Relaxed surfaces of Bi2Te3Mo3 (C2/m)

Miller indices refer to the conventional cell with roughly a = 19.2 Å, b = 4.5 Å, c = 10.6 Å, beta = 100.6°. A slab's termination, or an adsorbate's site, needn't be the most stable one. Unless it was free, the lattice is the bulk crystal's, which may come from another functional.

A (20-1) slab (8 Bi, 12 Mo and 12 Te atoms), relaxed in r2SCAN+rVV10:
32
Lattice="4.5305 0 0 2.2652 13.2936 0 0 0 28.3472" pbc="T T F"
Te 2.265 0.22 7.21
Te 2.265 10.306 7.652
Bi 4.53 7.338 8.218
Mo 2.265 12.862 8.797
Bi 2.265 5.411 8.942
Mo 4.53 11.366 9.022
Te 4.53 2.284 9.729
Mo 2.265 0.531 9.98
Mo 2.265 10.776 10.416
Te 4.53 8.985 10.704
Mo 2.265 13.259 11.408
Mo 4.53 11.778 11.636
Bi 2.265 6.023 11.888
Bi 4.53 4.018 12.411
Te 2.265 1.043 12.81
Te 2.265 11.08 13.21
Te 2.265 7.715 15.137
Te 4.53 4.458 15.538
Bi 2.265 1.483 15.936
Bi 2.265 12.771 16.459
Mo 4.53 7.017 16.711
Mo 2.265 5.536 16.939
Te 4.53 9.81 17.643
Mo 2.265 8.019 17.931
Mo 4.53 4.971 18.367
Te 2.265 3.217 18.618
Mo 4.53 7.429 19.325
Bi 4.53 0.09 19.405
Mo 2.265 5.933 19.55
Bi 4.53 11.457 20.129
Te 2.265 8.489 20.695
Te 4.53 5.282 21.138

A (201) slab (8 Bi, 12 Mo and 12 Te atoms), relaxed in r2SCAN+rVV10:
32
Lattice="4.5305 0 0 -2.2652 15.441 0 0 0 27.7815" pbc="T T F"
Te 0 0.786 7.3
Te 2.265 3.746 8.74
Mo 2.265 0.813 8.997
Bi 2.265 6.757 9.084
Te 0 13.468 9.057
Mo 0 2.232 9.688
Mo 2.265 15.01 9.831
Bi 0 10.001 10.477
Bi 0 6.998 11.087
Mo 2.265 2.297 11.179
Mo 0 15.084 11.352
Mo 0 0.986 12.052
Te 0 3.774 12.056
Te 2.265 13.609 12.299
Bi 2.265 10.373 12.518
Te 2.265 1.115 13.834
Te 2.265 7.592 13.948
Bi 0 13.774 15.263
Te 0 10.539 15.482
Te 0 4.933 15.726
Mo 0 7.721 15.73
Mo 2.265 9.064 16.429
Mo 2.265 6.41 16.602
Bi 0 1.708 16.695
Bi 2.265 14.147 17.305
Mo 0 9.138 17.95
Mo 0 6.475 18.093
Bi 2.265 1.95 18.697
Te 2.265 10.68 18.725
Mo 2.265 7.894 18.785
Te 2.265 4.961 19.041
Te 0 7.921 20.481

A (40-1) slab (12 Bi, 18 Mo and 18 Te atoms), relaxed in r2SCAN+rVV10 with the first 29 atoms held:
48
Lattice="4.5305 0 0 2.2652 22.4257 0 0 0 31.5906" pbc="T T F"
Bi 4.53 13.35 11.816
Bi 4.53 1.723 12.202
Mo 2.265 20.088 12.745
Mo 2.265 17.437 12.803
Bi 2.265 11.669 13.007
Te 2.265 6.192 13.295
Mo 4.53 18.791 13.536
Te 4.53 21.599 13.621
Te 4.53 15.912 13.729
Te 4.53 9.087 14.814
Te 4.53 3.4 14.923
Mo 4.53 6.208 15.008
Te 2.265 18.807 15.249
Bi 2.265 13.33 15.536
Mo 2.265 7.561 15.741
Mo 2.265 4.911 15.799
Bi 2.265 0.85 16.342
Bi 4.53 11.649 16.728
Mo 4.53 4.938 17.329
Mo 4.53 7.588 17.271
Bi 2.265 21.595 17.533
Te 2.265 16.118 17.821
Mo 2.265 6.292 18.062
Te 2.265 9.1 18.147
Te 2.265 3.412 18.255
Te 4.53 19.013 19.34
Te 4.53 13.326 19.449
Mo 4.53 16.134 19.534
Te 4.53 6.308 19.775
Bi 4.53 3.594 7.964
Bi 2.265 1.614 8.293
Te 4.53 18.737 8.773
Te 2.265 21.622 10.319
Te 2.265 15.947 10.416
Mo 2.265 18.739 10.49
Bi 2.265 3.334 10.805
Mo 4.53 20.077 11.221
Mo 4.53 17.441 11.271
Bi 4.53 0.661 20.109
Mo 2.265 14.821 20.308
Mo 2.265 17.478 20.31
Bi 4.53 21.356 21.24
Mo 4.53 17.458 21.816
Mo 4.53 14.829 21.865
Mo 2.265 16.14 22.596
Te 2.265 13.339 22.679
Te 2.265 18.944 22.722
Te 4.53 16.167 24.304

A (10-1) slab (12 Bi, 18 Mo and 18 Te atoms), relaxed in r2SCAN+rVV10 with the first 26 atoms held:
48
Lattice="4.5305 0 0 0 20.2865 0 0 0 31.6882" pbc="T T F"
Te 0 13.764 11.908
Bi 2.265 16.891 12.293
Mo 2.265 9.513 12.449
Bi 0 18.938 12.533
Mo 0 11.006 12.73
Te 2.265 1.495 13.185
Te 0 8.379 13.733
Te 0 4.659 13.844
Te 2.265 11.543 14.392
Mo 0 2.032 14.847
Bi 0 14.387 15.044
Mo 2.265 3.524 15.127
Bi 2.265 16.433 15.284
Te 0 19.561 15.669
Mo 2.265 1.028 16.002
Mo 0 4.04 16.578
Te 2.265 5.793 16.911
Bi 0 8.921 17.296
Mo 0 1.543 17.453
Bi 2.265 10.967 17.536
Mo 2.265 3.036 17.733
Te 0 13.811 18.188
Te 2.265 0.409 18.736
Te 2.265 16.975 18.847
Te 0 3.572 19.395
Mo 2.265 14.348 19.85
Bi 0 4.573 7.489
Bi 2.265 6.616 7.637
Te 0 9.489 8.193
Te 2.265 12.648 8.858
Mo 2.265 10.021 9.847
Mo 0 11.506 10.143
Bi 2.265 2.201 10.205
Bi 0 4.198 10.497
Te 2.265 7.224 10.622
Mo 0 8.995 10.966
Mo 2.265 12.009 11.578
Bi 2.265 6.344 19.936
Mo 0 15.849 20.137
Bi 0 8.368 20.226
Te 2.265 11.563 20.608
Mo 0 13.326 20.993
Mo 2.265 16.328 21.606
Te 0 18.003 21.912
Mo 2.265 13.829 22.442
Mo 0 15.31 22.737
Te 0 12.661 23.7
Te 2.265 15.857 24.355

A (401) slab (12 Bi, 18 Mo and 18 Te atoms), relaxed in r2SCAN+rVV10:
48
Lattice="4.5305 0 0 -2.2652 25.0264 0 0 0 29.1717" pbc="T T F"
Te 0 3.075 7.413
Te 0 24.968 8.514
Bi 0 21.766 8.732
Mo 2.265 2.761 9.104
Te 2.265 5.673 9.454
Mo 0 1.326 9.597
Mo 0 3.989 10.056
Bi 2.265 8.547 10.437
Bi 2.265 21.445 10.708
Mo 2.265 1.083 11.097
Te 2.265 18.273 11.374
Mo 2.265 3.741 11.526
Te 2.265 24.49 11.723
Mo 0 2.265 12.07
Bi 0 8.382 12.449
Te 0 15.188 12.391
Bi 0 11.464 12.521
Te 0 4.992 12.689
Mo 0 17.909 13.09
Mo 2.265 16.444 13.574
Te 0 20.733 13.624
Te 2.265 1.962 13.822
Mo 2.265 19.037 14.124
Bi 2.265 11.317 14.586
Bi 0 23.836 14.586
Mo 0 16.117 15.048
Te 2.265 8.165 15.35
Te 2.265 14.421 15.547
Mo 0 18.71 15.598
Mo 2.265 17.245 16.082
Te 0 5.135 16.483
Bi 0 1.746 16.723
Bi 2.265 23.69 16.65
Te 2.265 19.966 16.78
Mo 0 7.862 17.102
Te 0 10.664 17.449
Mo 2.265 6.387 17.645
Te 0 16.881 17.798
Mo 2.265 9.044 18.075
Bi 0 13.709 18.464
Bi 2.265 1.58 18.734
Mo 0 6.139 19.116
Mo 0 8.802 19.575
Te 2.265 4.454 19.717
Mo 2.265 7.367 20.067
Bi 2.265 13.388 20.44
Te 2.265 10.186 20.658
Te 0 7.052 21.758

A (100) slab (8 Bi, 12 Mo and 12 Te atoms), relaxed in r2SCAN+rVV10 with the first 19 atoms held:
32
Lattice="4.5305 0 0 0 10.9094 0 0 0 34.0465" pbc="T T F"
Te 2.265 3.351 11.605
Te 0 6.616 11.787
Bi 0 9.741 12.465
Mo 0 4.076 13.157
Mo 2.265 5.612 13.263
Te 0 1.486 14.245
Mo 2.265 3.224 14.415
Mo 0 6.271 14.644
Te 2.265 8.009 14.814
Mo 0 3.883 15.796
Mo 2.265 5.419 15.901
Bi 2.265 10.664 16.594
Te 2.265 2.88 17.272
Te 0 6.145 17.453
Bi 0 9.629 18.375
Bi 0 1.28 19.987
Te 0 4.765 20.909
Te 2.265 8.03 21.09
Bi 2.265 0.245 21.768
Bi 0 9.698 7.816
Bi 2.265 8.035 8.94
Bi 2.265 10.617 10.533
Mo 2.265 5.477 22.47
Mo 0 7.036 22.587
Te 2.265 2.882 23.587
Mo 0 4.627 23.717
Mo 2.265 7.671 23.946
Te 0 9.409 24.115
Mo 2.265 5.306 25.117
Mo 0 6.81 25.22
Te 0 4.317 26.5
Te 2.265 7.567 26.747

A (101) slab (12 Bi, 18 Mo and 18 Te atoms), relaxed in r2SCAN+rVV10 with the first 26 atoms held:
48
Lattice="4.5305 0 0 0 23.1289 0 0 0 30.0218" pbc="T T F"
Bi 2.265 20.902 11.678
Mo 0 6.405 11.981
Te 0 14.63 12.08
Mo 2.265 7.908 12.271
Bi 0 1.409 12.467
Te 2.265 17.893 12.757
Te 2.265 5.236 13.279
Bi 0 21.72 13.569
Mo 2.265 15.221 13.764
Te 0 8.499 13.955
Mo 0 16.724 14.054
Bi 2.265 2.227 14.357
Te 2.265 12.545 14.599
Mo 0 14.224 14.938
Mo 2.265 17.229 15.486
Te 0 18.909 15.825
Bi 0 6.097 16.067
Mo 2.265 14.73 16.369
Te 2.265 22.955 16.469
Mo 0 16.232 16.659
Bi 2.265 9.733 16.855
Te 0 3.089 17.145
Te 0 13.561 17.667
Bi 2.265 6.916 17.957
Mo 0 0.417 18.153
Te 2.265 16.824 18.343
Bi 0 12.525 7.652
Te 2.265 6.358 7.768
Bi 2.265 16.053 8.21
Te 0 9.58 8.306
Mo 0 6.87 9.387
Bi 2.265 13.304 9.507
Mo 2.265 8.422 9.652
Bi 0 16.963 10.04
Te 0 4.219 10.211
Mo 2.265 5.91 10.538
Mo 0 8.909 11.069
Te 2.265 10.583 11.46
Mo 2.265 1.918 18.454
Bi 0 10.649 18.64
Te 0 20.867 18.989
Mo 2.265 22.546 19.331
Mo 0 2.424 19.895
Te 2.265 4.111 20.223
Mo 0 23.049 20.758
Mo 2.265 1.411 21.054
Te 2.265 21.929 22.048
Te 0 1.981 22.653

A (001) slab (4 Bi, 6 Mo and 6 Te atoms), relaxed in r2SCAN+rVV10 with the first 6 atoms held:
16
Lattice="4.5305 0 0 -2.2652 9.4105 0 0 0 24.2991" pbc="T T F"
Mo 2.265 4.068 10.93
Te 0 2.424 11.414
Mo 2.265 6.647 11.517
Mo 0 5.183 11.961
Te 0 7.955 12.731
Te 2.265 4.754 13.654
Te 0 6.224 7.304
Te 2.265 3.126 8.301
Mo 2.265 5.854 8.98
Mo 0 4.41 9.418
Te 2.265 8.611 9.525
Mo 0 6.97 9.977
Bi 0 0.959 14.383
Bi 0 6.92 15.643
Bi 2.265 2.518 15.673
Bi 2.265 8.567 16.848
